Relaxed structures from a DFT study of antisite disorder in Al5W (P6322); long-range order parameter -0.01, where 1 is ordered and 0 random

They can include metastable forms, forms that only their symmetry keeps from distorting, and reference structures, such as a clean host or a free molecule. Many lattices were held, and may come from another functional. Learned potentials proposed many of the starting structures, and made any amorphous part.

A periodic cell (160 Al and 32 W atoms), relaxed in PBEsol with the lattice free:
192
Lattice="4.8019 -8.3886 -9.233 4.833 -8.3398 9.2015 -14.504 -8.3938 -0.0463" pbc="T T T"
Al -9.664 -16.828 -7.007
Al 2.376 -9.688 -7.017
Al -4.869 -16.749 -6.905
Al -7.274 -15.394 -6.944
W -2.439 -15.395 -6.918
Al -0.076 -13.971 -6.855
Al -7.235 -12.603 -6.935
Al 2.353 -12.577 -6.879
Al -0.004 -11.171 -6.856
Al 4.806 -11.231 -6.883
Al -4.804 -13.996 -6.843
W -2.464 -12.541 -6.846
Al -4.819 -11.143 -6.847
Al -2.421 -9.753 -6.782
Al -5.64 -18.147 -4.676
Al -8.102 -16.831 -4.718
Al -3.241 -16.773 -4.668
Al -0.898 -15.423 -4.662
Al 6.339 -11.193 -4.737
Al 1.508 -8.396 -4.705
Al -3.401 -8.305 -4.669
Al -0.905 -6.964 -4.716
Al 3.951 -7.042 -4.728
W 1.521 -5.742 -4.746
Al 1.572 -14.064 -4.644
Al -8.141 -13.999 -4.633
Al -10.627 -12.753 -4.585
Al -0.903 -12.567 -4.602
W 3.911 -12.635 -4.564
Al 1.555 -11.286 -4.574
Al -8.005 -11.225 -4.584
Al 3.834 -9.897 -4.644
Al -5.597 -9.756 -4.564
Al -0.832 -9.681 -4.62
Al -5.656 -15.298 -4.517
W -3.267 -14.086 -4.544
Al -5.497 -12.532 -4.51
W -3.151 -11.105 -4.541
Al -2.369 -6.883 -2.481
Al -7.274 -20.907 -2.434
Al -4.793 -19.553 -2.447
Al -2.46 -18.175 -2.372
Al -7.244 -18.148 -2.386
W -2.355 -15.447 -2.418
W 2.521 -15.242 -2.426
Al 2.318 -12.503 -2.384
Al -9.648 -11.166 -2.367
Al 4.776 -11.196 -2.392
W -0.152 -11.119 -2.409
Al 2.232 -9.674 -2.359
Al -2.384 -9.576 -2.409
Al 4.772 -8.391 -2.439
W 0.014 -8.158 -2.446
Al 2.389 -6.879 -2.353
Al 0.101 -5.502 -2.397
Al 0.009 -19.476 -2.257
Al -4.815 -16.774 -2.28
Al 0.076 -16.768 -2.302
Al -7.231 -15.36 -2.256
Al -9.673 -13.982 -2.306
Al 0.007 -13.972 -2.332
Al -2.435 -12.644 -2.349
Al -4.689 -11.17 -2.251
Al -4.88 -8.296 -2.28
Al -4.773 -13.977 -2.227
W 4.857 -13.918 -2.217
Al -7.175 -12.603 -2.197
W -11.995 -12.52 -2.172
Al -7.141 -9.804 -2.202
Al -7.198 -6.984 -2.248
Al 0.038 -2.82 -2.166
Al 2.482 -18.032 -2.127
Al -4.111 -23.654 -0.204
Al -4.107 -20.903 -0.15
Al -8.843 -18.077 -0.16
Al 8.14 -16.622 -0.164
W 7.924 -13.905 -0.198
Al 0.68 -12.522 -0.153
Al -1.774 -11.221 -0.214
Al 0.656 -9.667 -0.155
Al -1.623 -22.285 -0.12
Al -6.447 -19.558 -0.097
Al -1.582 -19.536 -0.09
Al 5.595 -18.065 -0.076
Al -1.631 -16.808 -0.08
Al -4.04 -15.382 -0.062
W 0.74 -15.398 -0.09
Al 5.617 -15.335 -0.072
Al -1.692 -14.075 -0.085
W -11.239 -13.97 -0.064
Al 3.066 -13.885 -0.132
Al 5.589 -12.53 -0.077
Al 3.108 -11.043 -0.129
Al -8.795 -9.786 -0.088
Al -11.244 -8.356 -0.069
Al -1.63 -8.275 -0.103
Al 3.306 -8.28 -0.065
Al 0.805 -6.979 -0.061
Al -4.094 -6.932 -0.097
Al -1.644 -5.444 -0.068
Al -4.129 -18.204 0.041
W -6.416 -16.721 -0.045
Al 3.097 -16.676 0.032
Al -8.83 -15.323 -0.024
Al -8.812 -12.62 0.035
W -4.047 -12.588 0.022
Al -11.246 -11.188 0.007
Al -13.665 -9.76 -0.004
Al -4.059 -9.752 0.022
Al 0.83 -4.286 0.035
Al -4.089 -4.166 -0.019
Al -1.623 -2.706 0.048
Al 0.819 -20.848 0.066
W 0.791 -18.145 0.086
W -6.385 -13.983 0.088
Al -6.323 -11.196 0.082
W -6.478 -8.386 0.067
Al -8.805 -7.014 0.051
Al -6.427 -5.551 0.114
W 3.207 -19.446 0.259
Al -4.861 -22.357 2.021
W 4.823 -16.729 2.146
Al 7.192 -15.28 2.109
Al 4.752 -11.19 2.122
Al -0.108 -11.116 2.105
Al -7.266 -18.205 2.189
Al -4.863 -16.794 2.247
Al -0.091 -16.723 2.24
Al 2.363 -15.337 2.2
Al -0.06 -14.033 2.217
Al 4.762 -13.987 2.231
Al -12.062 -12.579 2.19
Al 7.194 -12.614 2.223
Al -2.429 -12.512 2.179
Al 2.298 -12.525 2.199
Al -9.654 -11.125 2.246
W -12.052 -9.761 2.208
Al 2.263 -9.724 2.213
W -0.102 -8.349 2.17
Al -2.447 -7.005 2.193
Al 2.297 -6.985 2.245
Al -2.479 -18.206 2.272
Al -7.295 -15.432 2.303
Al -9.733 -13.979 2.266
Al -4.813 -13.968 2.306
Al -7.307 -12.729 2.315
Al -7.215 -9.775 2.336
Al -2.402 -9.688 2.266
Al 4.807 -8.481 2.269
Al -4.853 -8.395 2.335
Al -4.825 -19.655 2.366
Al -2.503 -15.42 2.366
Al -4.773 -11.162 2.394
Al -0.106 -5.584 2.352
W -8.084 -16.955 4.427
W 1.567 -13.902 4.403
Al -5.661 -18.185 4.502
Al -10.476 -12.627 4.528
Al 3.993 -12.625 4.49
Al -0.821 -12.547 4.533
Al -8.023 -11.251 4.542
Al 1.571 -11.17 4.519
Al -0.709 -9.75 4.522
W 1.719 -8.44 4.542
Al 4.076 -7.11 4.538
Al -0.722 -6.993 4.548
Al -5.767 -15.413 4.577
W -0.911 -15.341 4.561
W -8.158 -14.031 4.558
Al -3.231 -13.942 4.618
Al -5.689 -12.587 4.576
Al 4.067 -9.823 4.567
Al 1.533 -5.555 4.607
Al -3.202 -16.77 4.683
Al 6.393 -11.291 4.71
Al -3.194 -11.095 4.697
W -5.639 -9.782 4.696
Al -3.228 -8.407 4.728
Al -7.206 -18.11 6.726
Al 0.023 -13.898 6.705
Al -9.493 -16.772 6.755
Al -4.853 -16.68 6.834
Al -9.62 -13.925 6.825
W -7.184 -12.503 6.829
Al 2.361 -12.526 6.762
Al 2.414 -9.715 6.827
Al 0.064 -8.275 6.77
Al 2.416 -6.931 6.788
W -7.223 -15.289 6.884
Al -4.803 -13.896 6.901
Al -0.06 -11.111 7.014
Al -2.332 -12.425 7.082

A periodic cell (160 Al and 32 W atoms), relaxed in PBEsol with the lattice free:
192
Lattice="4.9505 -8.3437 9.1752 9.7113 -0.0474 -9.1185 7.3331 12.5285 9.2425" pbc="T T T"
Al 9.656 -0.04 -6.878
Al 11.346 -2.794 -4.568
Al 8.808 1.332 -4.567
W 8.864 -1.442 -4.511
Al 11.252 -0.094 -4.481
Al 6.494 -0.003 -4.529
Al 11.232 2.717 -4.503
Al 12.181 -4.201 -2.31
Al 7.209 1.267 -2.284
Al 9.736 -2.789 -2.242
Al 4.832 -0.181 -2.178
Al 9.586 -0.109 -2.213
Al 12.129 1.353 -2.219
Al 9.688 2.687 -2.201
Al 12.198 4.11 -2.207
Al 12.169 6.856 -2.234
Al 14.566 8.231 -2.157
W 7.086 -1.576 -2.123
Al 12.11 -1.388 -2.073
W 14.534 5.504 -2.134
Al 3.197 -0.035 -0.06
Al 13.087 -5.548 0
W 8.188 -2.727 0.013
Al 7.997 -0.067 0.039
Al 15.543 4.187 0.046
Al 10.636 -4.065 0.104
Al 13.065 -2.788 0.137
W 5.547 -1.338 0.138
W 10.471 -1.332 0.14
W 15.421 -1.35 0.093
Al 12.965 -0.03 0.137
Al 10.551 1.316 0.103
Al 5.589 1.373 0.136
Al 8.101 2.715 0.079
Al 13.061 2.67 0.144
Al 10.588 4.086 0.105
Al 8.138 5.506 0.148
Al 13.034 5.52 0.089
Al 10.562 6.923 0.126
Al 15.493 7.02 0.069
Al 12.943 8.351 0.114
Al 15.409 9.793 0.106
W 15.468 1.321 0.181
Al 5.666 4.132 0.159
Al 14.642 -5.569 2.23
Al 7.419 -4.229 2.179
Al 2.429 -1.359 2.168
W 12.278 -6.94 2.308
Al 9.878 -5.661 2.336
W 12.178 -4.279 2.348
Al 4.785 -2.787 2.327
Al 9.749 -2.837 2.298
Al 7.191 -1.507 2.318
Al 14.728 2.791 2.345
W 17.141 4.145 2.334
Al 14.691 5.542 2.342
W 12.235 6.938 2.304
Al 17.093 6.922 2.28
Al 14.578 8.304 2.345
W 14.587 -2.85 2.435
Al 12.151 -1.475 2.358
Al 14.625 -0.075 2.364
Al 4.861 0.023 2.378
Al 9.671 -0.025 2.379
Al 7.226 1.334 2.391
Al 2.487 1.398 2.407
Al 17.166 1.399 2.38
Al 9.735 2.839 2.4
Al 12.294 4.2 2.381
Al 7.245 6.923 2.421
Al 12.207 9.709 2.39
Al 17.027 9.796 2.378
Al 12.158 1.402 2.458
W 4.862 2.781 2.485
Al 7.271 4.128 2.465
Al 9.81 5.592 2.462
Al 9.777 8.338 2.454
Al 14.573 11.166 2.483
Al 6.506 -5.603 4.528
Al 16.265 5.471 4.542
Al 9.058 -7.047 4.591
Al 8.969 -4.294 4.58
Al 13.745 -4.25 4.613
W 4.071 -4.206 4.626
Al 11.302 -2.9 4.639
Al 16.226 -2.853 4.608
Al 3.957 -1.436 4.625
Al 13.829 -1.434 4.645
Al 8.958 1.451 4.641
Al 16.416 2.76 4.632
Al 18.843 4.155 4.583
Al 13.809 6.883 4.583
Al 18.772 6.95 4.564
Al 11.331 8.266 4.612
Al 16.282 8.309 4.575
W 11.379 -5.59 4.698
Al 6.427 -2.883 4.654
Al 8.909 -1.52 4.652
Al 6.563 -0.098 4.743
Al 11.359 -0.068 4.684
Al 16.41 0.01 4.66
Al 13.898 1.327 4.654
Al 4.106 1.376 4.691
Al 6.546 2.719 4.671
Al 11.369 2.851 4.683
Al 13.849 4.066 4.68
Al 4.014 4.158 4.665
W 8.927 4.223 4.7
Al 11.38 5.562 4.651
Al 8.847 6.985 4.702
Al 6.556 8.39 4.697
Al 13.843 9.726 4.722
W 8.946 9.759 4.705
Al 11.367 11.065 4.655
Al 6.495 5.572 4.77
Al 7.434 -7.065 6.719
W 19.581 5.602 6.802
Al 17.182 6.949 6.848
W 14.786 8.311 6.773
W 12.071 9.62 6.814
Al 4.929 -5.511 6.9
Al 12.204 -4.258 6.939
Al 7.424 -4.243 6.927
Al 4.883 -2.811 6.918
W 7.306 -1.525 6.928
Al 9.671 -0.027 6.908
Al 9.78 2.795 6.943
W 7.412 4.091 6.862
Al 17.219 4.192 6.924
Al 9.842 5.567 6.914
Al 14.75 5.605 6.901
W 12.317 6.916 6.887
Al 9.725 11.08 6.904
Al 9.811 -5.639 6.953
Al 14.682 -2.876 6.971
Al 9.756 -2.784 7.022
Al 12.19 -1.466 6.97
Al 4.893 -0.013 6.994
Al 14.703 -0.047 6.951
Al 7.284 1.352 7.017
Al 12.24 1.367 6.983
Al 17.191 1.386 6.996
Al 4.944 2.813 7.037
Al 14.749 2.773 6.959
Al 19.594 2.847 6.965
Al 12.335 4.179 6.976
Al 7.246 6.918 7.047
Al 9.693 8.315 6.956
Al 7.308 9.759 6.968
Al 5.915 -6.9 9.129
W 5.876 -4.134 9.112
W 10.838 7.034 9.085
Al 15.639 7.126 9.088
Al 13.152 8.529 9.052
Al 8.117 -2.709 9.218
Al 8.097 -0.003 9.225
Al 10.568 1.389 9.248
Al 15.422 1.386 9.246
Al 8.189 2.859 9.194
Al 10.782 4.25 9.229
Al 20.471 4.234 9.246
Al 13.158 5.638 9.226
Al 18.039 5.583 9.245
Al 8.32 5.691 9.163
W 8.153 8.498 9.231
W 10.608 9.757 9.187
W 8.162 11.162 9.202
Al 8.211 -5.529 9.291
Al 10.627 -1.406 9.302
Al 13.054 -0.026 9.318
Al 13.114 2.813 9.309
Al 17.901 2.766 9.316
Al 15.591 4.262 9.258
Al 9.837 5.603 11.348
Al 7.349 -4.17 11.443
Al 9.821 8.342 11.412
Al 7.288 -1.421 11.467
Al 9.877 2.835 11.548
Al 14.748 5.587 11.501
Al 12.19 7.006 11.472
Al 9.759 -2.827 11.56
Al 9.783 -0.017 11.553
Al 12.257 1.372 11.613
Al 14.765 2.718 11.564
W 17.092 4.132 11.595
Al 12.288 4.181 11.601
W 14.003 4.172 13.707
Al 11.554 5.573 13.77
Al 9.03 -1.437 13.863
Al 9.192 1.398 13.873
W 11.597 2.804 13.883
Al 12.326 4.218 16.093

A periodic cell (160 Al and 32 W atoms), relaxed in PBEsol with the lattice free:
192
Lattice="0.0516 -8.3958 9.1732 12.1619 -4.2361 -9.1385 9.6802 8.31 9.1487" pbc="T T T"
Al 12.072 -4.347 -6.923
W 13.705 -4.362 -4.847
Al 11.304 -5.699 -4.73
Al 8.925 -4.27 -4.707
Al 11.364 -2.845 -4.621
Al 13.758 -1.601 -4.516
Al 12.336 -4.263 -2.464
Al 14.674 -5.653 -2.381
W 7.486 -4.264 -2.405
Al 9.862 -5.612 -2.313
Al 9.84 -2.852 -2.277
Al 7.245 -1.57 -2.332
Al 16.995 -1.537 -2.296
Al 9.661 -0.194 -2.253
Al 16.977 1.318 -2.307
Al 12.141 -9.742 -2.225
Al 12.274 -7.064 -2.222
W 14.719 -2.943 -2.23
Al 14.564 -0.128 -2.248
Al 12.254 -1.509 -2.142
Al 5.777 -4.213 -0.19
Al 8.158 -5.664 -0.073
Al 3.362 -2.892 -0.097
Al 8.249 -2.885 -0.088
Al 15.286 1.371 -0.052
W 10.487 -9.777 -0.006
Al 12.972 -8.486 0.039
Al 10.551 -7.052 -0.003
Al 12.984 -5.608 0.014
Al 15.484 -4.313 0.038
Al 13.036 -2.809 0.041
Al 5.677 -1.355 -0.01
Al 15.289 -1.406 -0.012
Al 8.143 -0.153 -0.027
Al 17.744 -0.11 0.006
Al 3.183 0.059 0.007
Al 10.499 1.288 0.009
Al 17.755 2.633 0.009
Al 12.907 -11.216 0.063
Al 15.34 -7.18 0.053
Al 10.701 -4.154 0.088
W 10.611 -1.415 0.103
W 12.887 0.063 0.066
Al 20.299 1.328 0.125
Al 7.297 -7.042 2.173
W 7.402 -1.585 2.171
Al 2.48 -1.457 2.172
Al 17.053 -1.502 2.233
Al 7.132 1.172 2.233
Al 9.596 2.686 2.236
W 19.303 2.733 2.177
Al 16.972 4.123 2.215
Al 9.775 -11.218 2.323
Al 12.142 -9.714 2.266
Al 9.708 -8.485 2.311
Al 9.774 -5.651 2.286
Al 4.938 -5.588 2.255
Al 14.677 -5.65 2.32
Al 7.399 -4.253 2.251
Al 2.53 -4.211 2.279
Al 4.974 -2.74 2.305
Al 9.662 -0.084 2.301
Al 14.548 -0.079 2.297
W 4.677 0.003 2.26
Al 2.309 1.437 2.327
Al 12.137 1.393 2.285
W 14.593 -8.43 2.396
Al 12.208 -7.044 2.388
Al 12.224 -4.286 2.414
W 17.134 -4.221 2.388
Al 14.679 -2.871 2.358
Al 9.841 -2.819 2.375
Al 12.219 -1.491 2.362
Al 19.523 0.01 2.406
Al 17.028 1.313 2.373
Al 14.607 2.766 2.383
W 18.55 -1.452 4.511
Al 4.022 -1.387 4.53
Al 6.454 -0.143 4.515
Al 13.722 4.13 4.546
Al 6.566 -8.523 4.557
Al 16.259 -8.466 4.564
Al 8.927 -7.155 4.61
Al 4.081 -7.118 4.603
Al 13.847 -7.081 4.613
Al 6.548 -5.661 4.562
Al 11.366 -5.654 4.643
Al 16.304 -5.556 4.589
Al 9.009 -4.268 4.621
Al 4.103 -4.191 4.63
Al 18.69 -4.167 4.636
Al 13.714 -4.12 4.618
Al 6.623 -2.879 4.573
Al 1.657 -2.82 4.613
Al 16.151 -2.761 4.567
W 8.912 -1.403 4.597
W 13.771 -1.357 4.593
Al 11.328 -0.119 4.602
Al 16.205 -0.14 4.621
Al 20.982 -0.041 4.609
Al 4.007 1.247 4.62
Al 8.874 1.321 4.58
Al 13.751 1.343 4.585
Al 6.507 2.734 4.56
Al 11.321 2.735 4.563
Al 16.216 2.673 4.625
Al 8.985 4.096 4.607
Al 16.152 5.456 4.609
W 8.911 -9.945 4.65
Al 11.293 -8.558 4.682
Al 1.658 -5.634 4.694
W 11.298 -2.869 4.688
W 18.522 1.291 4.726
Al 4.906 -8.462 6.803
Al 14.652 -5.602 6.753
Al 14.598 -2.787 6.836
Al 14.653 2.781 6.833
W 14.447 5.511 6.782
Al 7.249 -7.145 6.915
Al 12.227 -7.098 6.899
Al 9.65 -5.717 6.946
Al 19.513 -5.651 6.869
Al 4.777 -5.629 6.931
Al 17.084 -4.263 6.935
W 2.468 -4.208 6.909
Al 12.165 -4.217 6.904
Al 4.82 -2.763 6.875
Al 9.683 -2.808 6.878
Al 17.094 -1.552 6.878
W 7.255 -1.504 6.876
W 12.134 -1.449 6.91
W 4.902 -0.054 6.902
Al 9.667 -0.123 6.884
Al 19.387 -0.136 6.856
Al 14.507 -0.015 6.854
Al 7.216 1.279 6.861
Al 12.05 1.289 6.924
Al 12.108 4.067 6.874
Al 7.265 4.16 6.931
Al 9.752 5.529 6.858
Al 12.125 6.921 6.873
Al 2.39 -6.957 7
Al 7.198 -4.26 6.966
W 19.455 -2.93 6.964
Al 17.037 1.28 6.95
Al 9.594 2.653 6.959
Al 13.015 -5.61 9.134
Al 15.389 -4.272 9.14
W 13.072 -2.872 9.086
Al 8.181 -0.083 9.15
W 15.318 1.334 9.098
Al 10.531 6.919 9.124
Al 5.549 -6.999 9.187
Al 8 -5.703 9.201
Al 10.556 -4.2 9.194
Al 20.179 -4.232 9.201
Al 8.146 -2.826 9.165
Al 17.813 -2.84 9.167
Al 5.605 -1.475 9.176
Al 10.683 -1.434 9.192
Al 15.401 -1.398 9.173
W 17.82 -0.143 9.159
W 13.035 -0.014 9.179
Al 5.687 1.278 9.204
Al 10.595 1.295 9.207
Al 8.041 2.743 9.201
Al 12.993 2.655 9.193
Al 10.522 4.124 9.191
W 3.168 -5.659 9.319
Al 5.575 -4.267 9.257
Al 12.214 -4.202 11.418
Al 14.616 -2.821 11.446
Al 12.262 -1.496 11.42
Al 12.12 1.314 11.45
W 7.37 1.418 11.396
Al 4.787 -5.671 11.523
Al 7.255 -4.256 11.47
Al 9.799 -2.823 11.547
Al 4.842 -2.743 11.477
Al 17.06 -1.505 11.466
Al 7.337 -1.377 11.518
Al 9.678 -0.007 11.528
Al 14.564 -0.046 11.476
Al 9.724 2.801 11.484
W 9.91 5.52 11.474
W 13.783 -1.579 13.739
Al 11.365 -0.119 13.731
W 11.486 -2.937 13.793
Al 6.557 -2.829 13.773
Al 9.062 -1.523 13.809
Al 8.827 1.451 13.772
Al 9.671 0.005 16.057
